Relaxed surfaces of Ba4Ga2O7 (P21/c)

Miller indices refer to the conventional cell with roughly a = 17.7 Å, b = 10.7 Å, c = 7.3 Å, beta = 99.0°. A slab's termination, or an adsorbate's site, needn't be the most stable one. Unless it was free, the lattice is the bulk crystal's, which may come from another functional.

A (001) slab (48 Ba, 24 Ga and 84 O atoms), relaxed in r2SCAN with the first 59 atoms held:
156
Lattice="10.6834 0 0 0 17.7202 0 0 0 29.9557" pbc="T T F"
O 8.79 11.931 12.215
O 8.337 5.334 12.328
O 2.995 12.942 12.589
O 3.448 6.345 12.702
Ba 5.825 4.664 12.779
Ga 10.043 4.924 12.812
Ga 9.896 16.776 12.793
Ga 9.924 10.652 12.913
O 3.676 0.089 12.952
Ba 6.458 10.478 13.038
O 8.709 15.406 12.968
Ba 6.241 16.546 12.996
O 6.07 1.955 13.094
O 6.024 7.707 13.165
O 8.971 9.122 13.181
O 5.997 13.227 13.413
O 10.316 3.328 13.674
Ba 2.288 4.394 13.947
Ba 2.527 10.61 13.91
O 0.025 6.28 14.031
Ba 2.291 16.019 14.213
O 0 0 14.26
Ba 8.393 1.701 14.308
O 10.659 11.44 14.49
Ba 8.156 7.11 14.611
Ba 8.395 13.327 14.574
O 0.368 14.393 14.847
O 4.687 4.493 15.108
O 1.713 8.598 15.34
O 4.66 10.014 15.356
O 4.613 15.766 15.427
Ba 4.443 1.174 15.525
Ba 4.226 7.243 15.483
O 1.975 2.314 15.553
Ga 0.759 7.068 15.608
O 7.008 17.632 15.569
Ga 0.788 0.945 15.728
Ga 0.64 12.797 15.709
Ba 4.858 13.057 15.742
O 7.235 11.376 15.819
O 7.688 4.778 15.932
O 2.346 12.387 16.193
O 1.894 5.789 16.306
Ba 10.2 4.108 16.383
Ga 5.982 4.368 16.416
Ga 6.129 16.22 16.397
Ga 6.101 10.096 16.517
Ba 9.568 9.922 16.642
O 7.316 14.85 16.572
Ba 9.784 15.99 16.6
O 1.666 17.253 16.556
O 9.955 1.399 16.698
O 10.001 7.151 16.769
O 7.054 8.566 16.785
O 10.028 12.672 17.017
O 5.71 2.772 17.278
Ba 2.815 10.055 17.514
Ba 3.053 3.838 17.551
O 5.317 5.724 17.635
O 4.79 5.46 8.016
Ba 4.764 2.439 8.243
Ba 4.891 13.933 8.22
Ba 4.743 8.207 8.309
O 2.215 3.394 8.435
O 4.524 10.77 8.37
O 4.89 16.427 8.38
O 0.822 10.898 8.452
O 7.085 1.082 8.667
Ga 0.916 12.75 8.748
O 7.054 12.484 8.762
Ga 1.005 2.212 8.895
Ba 10.213 5.316 8.949
Ga 0.866 9.101 8.886
O 2.462 13.545 8.941
O 9.989 2.692 9.187
O 7.846 5.589 9.167
Ga 6.061 5.37 9.279
O 2.356 8.253 9.296
O 10.052 8.288 9.358
Ga 5.964 11.158 9.396
Ga 6.094 17.387 9.359
Ba 9.376 17.503 9.357
O 1.297 0.588 9.554
Ba 9.041 10.94 9.648
O 10.167 13.357 9.579
O 6.802 9.636 9.982
O 5.615 3.841 10.234
Ba 3.089 5.024 10.237
Ba 3.032 16.442 10.264
O 7.346 16.419 10.285
O 4.885 0.75 10.433
Ba 2.986 10.996 10.398
O 5.337 6.795 10.487
Ba 7.825 2.613 10.605
Ba 7.585 13.986 10.834
Ba 7.931 7.584 10.93
O 5.328 11.989 10.992
O 4.944 14.953 11.248
O 0.532 5.238 11.382
O 0.69 10.463 11.788
O 9.188 0.59 11.989
Ga 4.605 7.631 12.027
Ba 1.183 7.804 12.038
O 0.782 16.229 11.968
Ba 1.121 1.455 12.147
Ga 4.529 1.54 12.075
O 3.347 2.962 12.075
O 3.682 9.192 12.074
Ga 4.691 13.378 12.104
Ba 0.499 13.614 12.081
Ba 7.608 1.111 17.872
Ba 3.12 15.521 17.888
O 5.37 17.145 17.982
Ba 7.855 6.491 18.069
O 5.39 10.923 18.081
Ba 7.649 12.722 18.132
O 5.039 13.824 18.6
O 0.689 3.702 18.74
O 3.694 7.962 18.829
Ba 0.894 0.766 18.96
Ba 1.154 6.89 19.014
Ba 0.707 12.664 19.092
O 0.826 9.605 19.229
O 0.772 15.363 19.212
O 8.957 17.09 19.245
Ga 4.648 6.496 19.277
O 8.79 10.77 19.379
O 3.411 1.798 19.529
Ga 4.805 12.21 19.475
Ga 4.577 0.375 19.664
Ba 5.805 3.55 19.822
O 8.294 4.151 19.753
Ba 6.481 9.396 19.822
O 3.075 11.772 19.765
O 3.572 5.113 19.939
O 9.129 7.844 19.927
Ba 6.355 15.524 19.886
Ga 10.056 3.784 20.056
Ga 9.906 9.5 20.142
O 8.71 14.211 20.082
Ga 9.822 15.661 20.084
O 6.194 6.645 20.31
O 3.781 16.561 20.305
O 6.219 0.908 20.369
O 6.142 11.902 20.708
O 10.428 2.174 20.93
O 0.074 5.177 21.113
Ba 2.115 3.6 21.196
Ba 8.671 0.605 21.548
Ba 8.507 6.255 21.572
Ba 1.851 10.71 21.711
Ba 8.796 12.216 21.72
O 0.739 12.901 21.707
Ba 1.807 15.198 21.668
O 10.287 16.405 21.727
O 10.116 9.998 21.902

A (001) slab (72 Ba, 36 Ga and 126 O atoms), relaxed in r2SCAN with the first 59 atoms held:
234
Lattice="10.6834 0 0 0 17.7202 0 0 0 37.1638" pbc="T T F"
O 7.235 11.376 15.819
O 7.688 4.778 15.932
O 2.346 12.387 16.193
O 1.894 5.789 16.306
Ba 10.2 4.108 16.383
Ga 5.982 4.368 16.416
Ga 6.129 16.22 16.397
Ga 6.101 10.096 16.517
Ba 9.568 9.922 16.642
O 7.316 14.85 16.572
Ba 9.784 15.99 16.6
O 1.666 17.253 16.556
O 9.955 1.399 16.698
O 10.001 7.151 16.769
O 7.054 8.566 16.785
O 10.028 12.672 17.017
O 5.71 2.772 17.278
Ba 2.815 10.055 17.514
Ba 3.053 3.838 17.551
O 5.317 5.724 17.635
Ba 3.051 15.464 17.817
Ba 7.632 1.145 17.912
O 5.342 17.164 17.865
O 5.366 10.884 18.094
Ba 7.869 6.554 18.215
Ba 7.63 12.771 18.178
O 4.974 13.837 18.452
O 0.655 3.937 18.712
O 3.629 8.043 18.944
O 0.682 9.458 18.96
O 0.729 15.21 19.032
Ba 0.899 0.618 19.129
Ba 1.116 6.687 19.087
O 3.367 1.758 19.157
Ga 4.583 6.512 19.212
O 9.017 17.076 19.173
Ga 4.554 0.389 19.332
Ga 4.702 12.241 19.313
Ba 0.483 12.501 19.346
O 8.79 10.82 19.423
O 8.337 4.222 19.537
O 2.995 11.831 19.797
O 3.448 5.233 19.91
Ba 5.825 3.552 19.987
Ga 10.043 3.812 20.02
Ga 9.896 15.664 20.001
Ga 9.924 9.54 20.121
Ba 6.458 9.366 20.246
O 8.709 14.294 20.176
Ba 6.241 15.434 20.204
O 3.676 16.697 20.16
O 6.07 0.843 20.302
O 6.024 6.595 20.373
O 8.971 8.01 20.39
O 5.997 12.116 20.621
O 10.316 2.216 20.882
Ba 2.527 9.499 21.118
Ba 2.288 3.282 21.156
O 0.025 5.168 21.239
O 4.776 5.555 8.027
Ba 4.667 2.433 8.268
Ba 4.725 8.2 8.346
O 4.79 16.455 8.254
O 2.145 3.491 8.42
O 4.549 10.726 8.444
Ba 4.909 13.945 8.378
O 0.847 10.89 8.467
O 6.993 1.12 8.669
Ba 10.211 5.407 8.744
Ga 0.938 2.281 8.83
O 7.076 12.413 8.83
Ga 0.903 12.736 8.78
Ga 0.853 9.084 8.867
O 9.916 2.771 9.011
O 2.442 13.543 9
O 7.839 5.525 9.223
O 9.989 8.298 9.186
Ga 6.002 17.384 9.242
Ga 6.037 5.377 9.29
O 2.338 8.26 9.343
Ba 9.286 17.569 9.286
O 1.229 0.644 9.45
Ga 5.962 11.132 9.494
O 10.143 13.326 9.601
Ba 9.056 10.896 9.676
O 7.247 16.325 10.098
Ba 2.871 16.419 10.08
O 5.566 3.829 10.185
Ba 3.031 5.111 10.215
O 6.802 9.658 10.212
O 4.768 0.633 10.408
Ba 2.966 10.959 10.427
Ba 7.859 2.775 10.531
O 5.375 6.789 10.541
Ba 7.622 13.931 10.845
Ba 7.994 7.498 10.969
O 5.241 12.058 11.017
O 0.34 5.489 11.193
O 4.795 14.977 11.17
O 0.704 10.508 11.802
O 9.16 0.539 11.862
O 3.318 3.029 11.941
O 0.789 16.211 11.883
Ga 4.462 1.576 11.984
Ba 1.154 1.419 12.137
Ga 4.644 7.612 12.088
O 3.833 9.24 12.135
Ba 0.475 13.599 12.124
Ba 1.173 7.849 12.161
O 8.792 11.923 12.239
Ga 4.634 13.453 12.15
O 8.249 5.221 12.512
Ba 6.269 16.651 12.594
Ga 10.04 4.95 12.677
O 3.394 6.376 12.7
Ga 9.91 16.759 12.705
Ba 5.748 4.618 12.792
O 2.968 13.097 12.841
O 6.065 1.884 12.91
Ba 6.404 10.412 12.927
Ga 9.931 10.64 12.943
O 8.71 15.424 12.923
O 3.554 0.277 13.015
O 9.057 9.055 13.153
O 6.041 7.57 13.295
O 10.441 3.33 13.435
O 6.004 13.361 13.397
Ba 2.275 4.369 13.938
O 0.056 6.197 14.043
Ba 2.542 10.692 13.965
Ba 8.415 1.694 14.141
Ba 2.379 15.925 14.085
O 10.662 17.711 14.25
O 10.638 11.431 14.526
Ba 8.355 13.362 14.509
Ba 8.171 7.071 14.585
O 0.352 14.405 14.86
O 4.65 4.438 15.151
O 1.676 8.595 15.313
Ba 4.47 1.154 15.387
Ba 4.235 7.264 15.415
O 4.612 9.98 15.446
O 4.565 15.751 15.534
O 1.928 2.338 15.591
Ga 0.755 7.051 15.601
O 7.019 17.671 15.628
Ga 0.784 0.919 15.715
Ga 0.634 12.81 15.699
Ba 4.86 13.088 15.656
Ba 2.309 14.925 21.399
Ba 8.386 0.578 21.46
O 10.659 16.581 21.512
Ba 8.159 5.985 21.725
O 10.649 10.317 21.735
Ba 8.361 12.24 21.716
O 0.394 13.312 21.98
O 4.646 3.177 22.371
Ba 4.476 0.22 22.578
O 1.76 7.472 22.618
O 4.651 8.894 22.555
Ga 0.77 5.954 22.793
Ba 4.186 6.158 22.773
O 4.551 14.61 22.779
O 6.857 16.604 22.792
O 1.921 1.203 22.865
Ga 0.619 11.729 22.854
Ga 0.756 17.519 22.941
O 7.29 10.226 22.957
Ba 4.778 11.959 22.982
O 7.69 3.541 23.108
Ba 10.258 2.94 23.525
O 1.85 4.637 23.548
Ga 5.983 3.17 23.629
O 2.247 11.306 23.565
Ga 6.1 9.017 23.66
Ga 6.036 15.209 23.684
Ba 9.546 8.824 23.773
Ba 9.822 14.788 23.821
O 1.605 16.132 23.842
O 9.936 0.287 23.939
O 10.013 6.12 23.937
O 9.946 11.821 24.117
O 7.288 13.941 24.074
O 7.038 7.525 24.163
O 5.7 1.644 24.628
Ba 3.047 2.712 24.794
O 5.367 4.481 24.876
Ba 2.886 8.951 24.905
Ba 7.603 17.714 25.11
Ba 7.896 5.321 25.239
O 5.399 9.892 25.209
Ba 3.095 14.469 25.182
O 5.298 16.117 25.247
Ba 7.654 11.653 25.327
O 3.726 6.757 25.806
O 4.991 12.723 25.794
O 0.658 2.623 25.956
Ba 1.159 5.75 26.202
Ba 0.69 11.552 26.234
Ba 0.852 17.43 26.177
Ga 4.681 5.367 26.45
O 8.97 9.722 26.463
O 0.769 14.229 26.455
O 9.003 16.027 26.511
O 0.956 8.438 26.611
Ga 4.833 11.119 26.686
O 3.392 0.724 26.85
Ba 6.603 8.288 26.897
Ga 4.564 17.015 26.94
O 8.286 3.126 27.007
O 9.123 6.778 27.048
O 3.129 10.623 27.045
Ba 6.386 14.442 27.029
Ba 5.807 2.44 27.097
O 3.577 4.043 27.175
Ga 10.042 2.722 27.292
Ga 9.946 8.402 27.341
O 8.708 13.119 27.276
Ga 9.828 14.562 27.325
O 6.209 5.625 27.468
O 3.782 15.469 27.582
O 6.228 17.527 27.626
O 6.245 10.806 27.826
O 10.404 1.118 28.178
O 0.079 4.13 28.32
Ba 2.109 2.517 28.437
Ba 8.526 5.241 28.769
Ba 8.68 17.217 28.804
Ba 8.791 11.133 28.912
O 0.716 11.774 28.858
Ba 1.81 14.076 28.892
Ba 1.809 9.599 28.959
O 10.285 15.27 28.987
O 10.015 8.873 29.118

A (021) slab (72 Ba, 36 Ga and 126 O atoms), relaxed in r2SCAN with the first 81 atoms held:
234
Lattice="17.7202 0 0 -2.2232 17.9434 0 0 0 28.4587" pbc="T T F"
Ba 3.552 7.494 11.975
Ba 1.145 4.751 12.192
Ba 12.771 4.965 12.348
Ba 6.131 10.619 12.3
Ba 15.434 7.421 12.438
O 0.843 7.6 12.359
O 6.595 7.686 12.365
O 3.381 10.043 12.447
Ba 8.943 13.09 12.376
O 4.057 17.744 12.352
O 0 0 12.469
O 12.116 7.901 12.49
Ba 0.063 10.523 12.499
O 11.44 0.199 12.586
Ba 6.554 4.853 12.562
Ba 9.366 7.325 12.637
O 8.902 10.258 12.573
O 14.654 10.343 12.578
Ba 2.726 12.978 12.59
Ba 14.352 13.193 12.746
Ba 9.922 2.578 12.99
Ba 11.945 10.45 12.962
O 14.393 0.253 13.114
Ba 15.99 2.415 13.14
Ba 4.108 1.993 13.344
O 1.399 2.392 13.334
O 7.151 2.422 13.415
O 12.672 2.605 13.584
O 4.222 5.636 13.725
Ga 12.797 0.783 13.846
O 0.647 14.082 13.798
Ga 7.068 0.631 13.881
O 6.931 13.754 13.881
O 10.719 14.817 13.88
Ga 0.945 0.71 13.975
O 10.82 5.276 14.021
O 17.076 4.939 14.055
Ba 2.17 16.329 14.121
Ga 3.256 10.322 14.266
O 4.121 14.638 14.311
Ba 8.387 16.157 14.29
Ba 13.796 16.541 14.281
O 14.294 5.928 14.404
Ga 15.108 10.219 14.374
Ga 8.985 10.333 14.422
O 4.613 11.698 14.458
O 6.375 17.791 14.487
O 16.52 9.031 14.587
O 1.66 11.177 14.561
O 16.053 11.867 14.615
O 15.586 14.703 14.643
O 8.01 5.944 14.742
O 12.725 12.558 14.669
O 9.773 12.037 14.771
Ga 5.401 13.402 14.807
O 0.091 17.806 14.825
Ba 0.589 7.193 14.948
Ba 5.998 7.578 14.939
O 10.264 9.097 14.918
Ga -0.723 13.515 14.855
Ga 11.129 13.412 14.963
Ba 12.215 7.405 15.108
O 5.789 0.516 15.208
O 17.253 0.852 15.174
Ga 15.664 5.081 15.254
Ga 9.54 5.16 15.348
O 3.666 8.918 15.349
O 7.454 9.981 15.348
Ga 3.812 5.008 15.384
O 13.739 9.653 15.431
O 12.387 0.155 15.504
O 3.937 3.187 15.645
O 9.458 3.369 15.815
O 15.21 3.399 15.895
Ba 12.501 3.798 15.885
Ba 0.618 3.376 16.09
O 2.216 5.539 16.115
Ba 6.687 3.214 16.239
Ba 2.44 13.285 16.267
Ba 0.033 10.542 16.483
Ba 5.019 16.41 16.592
O 1.542 1.662 8.139
Ba 1.8 3.978 8.106
O 4.441 4.404 8.094
Ba 11.544 17.187 8.138
O 7.939 1.84 8.194
O 13.787 1.862 8.179
Ba 7.292 4.2 8.253
O 9.938 4.645 8.254
O 15.878 4.69 8.256
Ba 10.001 7.255 8.308
Ba 3.88 7.047 8.408
O 4.535 12.219 8.395
O -1.293 12.336 8.419
Ba 5.485 17.125 8.395
Ba 16.566 1.672 8.474
Ba 0.452 17.188 8.5
Ba 10.377 1.754 8.623
Ba 13.344 4.198 8.565
Ba 15.683 7.279 8.601
O 10.214 12.388 8.63
Ba 8.688 14.322 8.939
Ba 14.964 14.403 8.931
Ba 2.947 14.176 9.114
O 11.479 14.936 9.136
O 0.24 14.783 9.243
O 5.902 14.769 9.169
O 13.405 12.601 9.285
O 3.208 17.263 9.303
O 1.879 8.018 9.466
Ga 11.668 13.067 9.535
O 11.424 8.851 9.583
Ga 5.772 12.899 9.562
O 9.634 17.596 9.592
O 8.116 7.845 9.659
Ba 3.271 10.517 9.749
Ga -0.113 12.955 9.661
O -1.778 17.218 9.688
Ba 9.318 10.486 9.899
Ba 15.008 10.844 9.881
Ga 4.448 4.464 9.955
O 5.084 8.598 9.97
O 15.397 0.006 10.065
Ga 16.287 4.472 10.055
Ga 10.135 4.553 10.109
O 5.81 5.817 10.128
O 13.804 6.893 10.139
O 7.456 12.305 10.079
O 2.808 5.244 10.233
O -0.089 3.238 10.307
O -0.984 8.841 10.325
O 1.47 12.233 10.251
O 9.139 0.126 10.447
O 11.447 3.289 10.477
O -0.671 6.115 10.494
Ga 6.523 7.575 10.499
O 10.866 6.191 10.584
Ga 0.462 7.715 10.563
Ba 7.021 1.697 10.7
Ga 12.199 7.638 10.671
Ba 1.653 1.421 10.812
Ba 13.374 1.507 10.899
O 14.812 3.814 10.939
O 8.572 3.978 10.885
Ga 14.592 17.174 10.948
Ga 8.475 17.294 11.034
O 4.859 3.121 11.089
O -1.316 12.958 11.132
Ga 2.787 17.021 11.084
O 4.819 12.761 11.162
O 11.325 12.796 11.367
O 8.472 15.499 11.4
O 2.857 15.254 11.467
O 14.211 15.495 11.544
O 1.147 17.685 11.519
Ba 11.456 15.699 11.613
Ba -0.511 15.418 11.894
Ba 5.607 15.247 11.994
O 5.136 5.531 16.578
O -0.231 13.453 16.648
Ba 9.909 0.935 16.698
O 16.61 5.843 16.713
Ba 11.588 10.788 16.695
Ba 14.329 13.221 16.724
O 5.492 13.453 16.677
O 7.961 16.034 16.72
O 2.186 16.09 16.677
Ba 3.796 0.787 16.815
O 10.481 5.945 16.805
O 10.996 13.64 16.792
O 13.616 16.215 16.771
Ba 5.293 10.612 16.936
Ba 8.279 13.187 16.901
Ba -1.037 16.171 16.905
Ba 15.336 0.991 16.973
Ba 8.777 7.966 17.275
Ba 10.858 16.152 17.284
Ba 14.832 7.959 17.385
O 13.353 5.789 17.504
O 2.507 11.074 17.551
O 6.135 8.109 17.676
O 0.284 8.241 17.704
Ba 2.97 7.727 17.765
O 11.895 8.35 17.754
O 7.583 1.366 17.926
O 7.627 5.498 18.026
Ga 6.002 6.266 18.046
Ga 11.791 6.515 18.095
O 17.015 2.621 18.24
O 11.266 2.655 18.152
Ga -0.115 6.491 18.277
O 15.939 11.04 18.517
Ga 2.219 15.759 18.496
O 15.344 14.689 18.611
Ga 14.012 15.955 18.619
Ga 7.967 16.104 18.606
O 12.981 11.874 18.681
Ga 0.259 1.262 18.812
O 2.02 1.528 18.751
Ba 3.329 4.245 18.759
Ba 15.114 4.31 18.776
O 9.976 11.152 18.796
O 2.825 14.096 18.841
O 15.034 17.596 18.807
O 9.08 17.722 18.805
Ga 12.23 1.335 18.883
Ba 9.553 4.334 18.946
O 1.372 5.694 18.881
O 6.88 11.566 18.943
Ga 6.26 0.93 18.986
O 13.93 1.756 18.956
O 8.999 14.653 18.996
O 6.202 16.042 18.991
O 3.227 17.259 19.14
Ga 14.3 10.852 19.221
Ba -0.229 13.364 19.242
O 0.558 16.145 19.171
Ga 2.396 10.726 19.304
Ga 8.355 10.666 19.338
Ba 5.323 13.772 19.302
O 4.91 2.039 19.362
O 4.795 6.263 19.425
O 16.151 6.721 19.373
O 12.423 15.622 19.36
Ba 11.151 13.509 19.606
O 10.969 6.374 19.693
O 3.765 9.646 19.697
O 8.413 8.989 19.944
Ba 11.357 8.891 20.148
O 14.122 9.352 20.147
Ba -0.835 9.096 20.195
O 0.892 11.042 20.176
Ba 5.827 8.483 20.292
Ba 3.315 0.2 20.454

A (211) slab (72 Ba, 36 Ga and 126 O atoms), relaxed in r2SCAN with the first 122 atoms held:
234
Lattice="12.9355 0 0 -3.1884 22.5957 0 0 0 31.3996" pbc="T T F"
O 4.421 6.984 12.196
Ba -1.959 19.794 12.199
Ga 9.193 4.302 12.254
O 8.428 5.952 12.33
Ga 4.814 8.774 12.29
O 1.536 12.418 12.257
O 9.776 13.844 12.428
O 11.497 6.722 12.517
O 9.059 17.203 12.547
O 2.632 17.186 12.569
Ba 7.305 19.572 12.613
O 8.638 21.856 12.675
Ga -0.597 8.317 12.849
Ba 6.828 15.452 12.839
Ba -1.517 15.823 12.802
O 7.104 0.046 12.868
Ga 4.026 3.741 12.943
Ba -1.28 11.745 12.917
Ba -0.344 4.409 12.963
O 4.169 1.905 13.186
O 2.273 4.279 13.226
O -0.193 18.154 13.272
O -0.057 1.901 13.545
O 1.117 8.248 13.458
O -1.349 22.122 13.505
Ga 0.086 0.065 13.788
Ba 2.204 14.657 13.814
Ba 1.268 21.993 13.768
O 9.944 3.76 13.863
Ba 2.441 10.579 13.929
Ba 7.031 10.949 13.892
Ga 1.52 18.084 13.882
O 5.222 4.545 14.056
Ba 6.554 6.83 14.118
O 4.8 9.199 14.184
O 11.227 9.216 14.162
O 2.363 19.68 14.213
O 4.083 12.558 14.303
Ga 9.045 17.628 14.441
O 5.432 20.449 14.401
Ba 7.178 2.714 14.513
Ba 2.883 6.608 14.532
O -0.613 13.984 14.474
O 9.438 19.417 14.535
Ga 4.667 22.1 14.477
Ba 4.617 17.941 14.613
O 8.374 8.562 14.745
O 7.236 17.464 14.763
O 9.163 0.714 15.001
Ba 10.149 6.263 14.954
O 4.713 15.383 15
O 6.982 13.498 15.07
Ba 2.195 2.073 15.299
Ga 5.152 13.619 15.33
Ba 9.6 13.817 15.262
O 10.15 16.482 15.323
O 1.85 16.997 15.335
Ga 9.809 9.517 15.406
Ba 11.163 2.235 15.63
O 9.303 11.258 15.6
O 0 0 15.7
O 6.468 0 15.7
O 0.444 11.338 15.799
Ba -1.416 20.36 15.77
Ga -0.062 13.078 15.993
O 7.897 5.598 16.065
O -0.403 6.114 16.076
Ba 0.147 8.778 16.138
Ga 4.595 8.976 16.07
Ba 7.552 20.523 16.101
O 2.765 9.098 16.33
O 5.034 7.213 16.4
Ba -0.402 16.332 16.445
O 0.584 21.882 16.399
O 2.511 5.132 16.637
O 1.374 14.033 16.655
Ba 5.13 4.655 16.787
Ga 5.081 0.496 16.923
O 0.309 3.178 16.865
O 10.36 8.612 16.926
Ba 6.864 15.988 16.868
Ba 2.569 19.882 16.887
O 4.315 2.146 16.999
Ga 0.702 4.967 16.958
O 5.664 10.037 17.097
O 7.385 2.916 17.186
O -1.48 13.379 17.237
O 4.947 13.397 17.216
Ba 3.193 15.765 17.282
O 4.526 18.05 17.344
Ga 8.227 4.511 17.518
Ba 2.716 11.646 17.507
Ba 7.306 12.017 17.471
O -0.197 18.835 17.536
Ba 8.479 0.603 17.632
Ba 7.543 7.938 17.586
Ga 9.661 22.53 17.611
O 11.096 0.473 17.895
O 8.63 14.347 17.941
O 9.804 20.694 17.855
O 9.941 4.442 18.127
O 7.475 18.316 18.173
O 5.578 20.691 18.213
Ba 10.091 18.186 18.437
Ba 11.027 10.851 18.483
Ga 5.721 18.855 18.457
O 2.643 22.55 18.532
Ba 11.264 6.773 18.598
Ba 2.919 7.143 18.561
Ga 10.344 14.278 18.55
O 1.109 0.739 18.724
Ba 2.442 3.024 18.787
O 7.115 5.41 18.831
O 0.688 5.393 18.852
O -1.75 15.873 18.882
O -0.029 8.752 18.971
O 8.211 10.178 19.142
Ga 4.933 13.822 19.11
O 1.319 16.643 19.07
Ga 0.554 18.294 19.145
Ba 11.706 2.802 19.201
O 5.326 15.611 19.204
O 6.605 20.737 8.076
Ba 8.768 2.848 9.04
O 6.538 3.746 9.182
O 4.56 6.049 9.17
O 5.291 12.207 9.173
Ba 6.458 14.298 9.239
Ga 5.61 21.711 9.153
O 7.856 0.585 9.256
Ba 6.247 18.462 9.314
Ba 10.498 10.554 9.532
Ba 10.596 14.671 9.544
Ba 8.846 21.511 9.526
Ga 4.964 4.395 9.579
O 9.118 8.373 9.613
O 8.844 12.77 9.565
O 0.766 7.564 9.681
O 11.104 1.476 9.784
Ba 6.896 10.6 9.774
O 8.208 16.126 9.817
Ba 11.428 6.79 9.925
O 3.555 17.917 9.886
O -0.557 12.337 10.042
O 3.912 0.523 10.092
O -1.683 21.399 10.104
Ga 11.814 3.016 10.244
Ga 0.097 21.486 10.186
Ba 6.904 6.777 10.272
Ba 1.401 9.752 10.3
O -1.893 17.057 10.41
O 8.639 19.112 10.356
O 0.471 3.704 10.502
Ba 0.898 17.609 10.489
Ba 2.482 6.029 10.714
Ga 9.24 17.4 10.656
O 10.562 4.267 10.774
O 5.921 20.937 10.783
Ba 6.01 1.566 10.962
O 4.074 3.671 10.99
Ga 0.635 13.3 10.96
O 0.392 15.041 11.027
O 0.984 20.173 11.002
O 4.646 15.146 11.168
Ga 4.064 16.873 11.303
Ba 2.037 1.704 11.43
O -0.973 9.447 11.407
Ba 4.257 12.576 11.438
Ga 8.679 12.732 11.455
O 3.662 9.979 11.552
O 8.201 2.875 11.694
O 6.592 8.975 11.805
O 9.243 11.014 11.824
O 6.868 12.823 11.76
Ba 3.603 20.073 11.763
O 5.494 17.85 11.996
Ba 9.709 0.736 12.21
Ba 9.277 8.497 12.213
Ba 0.47 14.099 19.187
Ba 0.038 21.859 19.189
O 4.254 4.746 19.403
Ba 6.144 2.523 19.637
O 2.879 9.773 19.64
O 0.505 11.582 19.575
O 3.155 13.62 19.595
O 1.546 19.721 19.706
O 6.086 12.617 19.848
Ga 1.068 9.863 19.945
Ba 5.49 10.02 19.961
O 10.72 13.148 19.993
Ba 7.71 20.892 19.969
Ga 5.683 5.723 20.097
O 5.101 7.449 20.232
O 8.763 2.422 20.397
O 9.355 7.555 20.373
Ga 9.113 9.296 20.44
O 5.673 18.925 20.41
Ba 3.738 21.029 20.437
O 3.826 1.659 20.616
O -0.815 18.329 20.626
Ga 0.507 5.195 20.744
Ba 7.265 16.567 20.686
Ba 8.85 4.987 20.911
O 9.276 18.892 20.898
O 1.108 3.484 21.043
O 11.64 5.539 20.99
Ba 8.346 12.843 21.099
Ba 2.843 15.819 21.127
Ga 9.65 1.11 21.214
Ga -2.067 19.579 21.156
O 11.431 1.197 21.295
O 5.835 22.073 21.307
O 10.304 10.259 21.358
O 6.192 4.678 21.514
Ba -1.681 15.806 21.474
O 1.539 6.469 21.583
Ba 2.852 11.996 21.625
O -1.357 21.12 21.615
O 8.981 15.032 21.718
O 0.903 9.826 21.834
O 0.629 14.223 21.786
Ga 4.783 18.2 21.821
Ba 0.901 1.084 21.873
Ba -0.849 7.925 21.855
Ba -0.751 12.041 21.867
Ba 3.5 4.133 22.086
O 1.891 22.011 22.144
Ga 4.137 0.885 22.246
Ba 3.289 8.298 22.16
O 4.457 10.389 22.226
O 5.187 16.546 22.229
O 3.209 18.849 22.218
Ba 0.979 19.748 22.359
O 3.142 1.859 23.324
